Relaxed structures from a DFT study of a free-standing (111) film of 6 cation layers cut from monoclinic (P21/c) ZrO2; bare

They can include metastable forms, forms that only their symmetry keeps from distorting, and reference structures, such as a clean host or a free molecule. Many lattices were held, and may come from another functional. Learned potentials proposed many of the starting structures, and made any amorphous part.

A film (48 O and 24 Zr atoms), relaxed in r2SCAN+rVV10:
72
Lattice="7.3283 0 0 -3.1496 6.743 0 0 0 30.4" pbc="T T F"
O -1.163 6.113 6.996
O -0.325 1.237 7.33
O 1.767 5.434 7.262
O 3.483 2.075 7.514
Zr 1.654 1.073 7.943
Zr 5.245 0.672 8
Zr -0.137 4.874 8.192
Zr 3.198 4.13 8.266
O 1.286 3.245 8.607
O 5.265 4.122 8.649
O 0.143 6.666 9.121
O 3.127 5.987 9.266
O 5.506 1.637 9.792
O 1.12 0.983 9.994
O 3.28 3.429 10.218
O -0.157 4.418 10.403
Zr 5.304 3.426 10.733
Zr 1.364 2.958 10.845
Zr 6.565 0.231 11.021
Zr -0.482 6.524 11.133
O -2.378 5.534 11.465
O 1.514 6.56 11.655
O -0.462 2.22 11.86
O 2.396 1.535 12.12
O 1.83 3.981 12.579
O 4.706 3.273 12.817
O -0.416 5.648 13.097
O 3.483 6.699 13.261
Zr 1.579 5.72 13.627
Zr -2.33 5.238 13.695
Zr 6.26 2.067 13.93
Zr 2.833 2.546 13.858
O 4.356 1.094 14.302
O 0.919 2.154 14.483
O 3.125 4.509 14.71
O -1.353 3.802 14.975
O -1.882 6.286 15.424
O 0.969 5.578 15.689
O 6.323 1.191 15.916
O 2.887 2.251 16.097
Zr 4.408 0.798 16.541
Zr 0.981 1.277 16.469
Zr -0.905 4.849 16.705
Zr 2.516 4.369 16.772
O 0.611 3.389 17.138
O 4.511 4.44 17.302
O 2.537 0.071 17.582
O 2.264 6.107 17.82
O 4.846 1.81 18.279
O 0.377 1.125 18.54
O 2.58 3.529 18.744
O -0.856 4.554 18.934
Zr 4.575 3.564 19.267
Zr 0.68 3.115 19.378
Zr 5.879 0.389 19.554
Zr -1.211 6.66 19.666
O 4.251 5.67 19.997
O 0.814 6.659 20.181
O 6.124 2.362 20.405
O 1.739 1.709 20.606
O 0.969 4.102 21.133
O 3.952 3.422 21.279
O 5.959 0.102 21.792
O -1.17 5.966 21.751
Zr 0.898 5.96 22.134
Zr 4.231 5.215 22.208
Zr 1.999 2.673 22.398
Zr 5.59 2.275 22.457
O 3.762 1.271 22.886
O 0.241 2.109 23.068
O 2.329 4.655 23.137
O 5.258 3.977 23.404
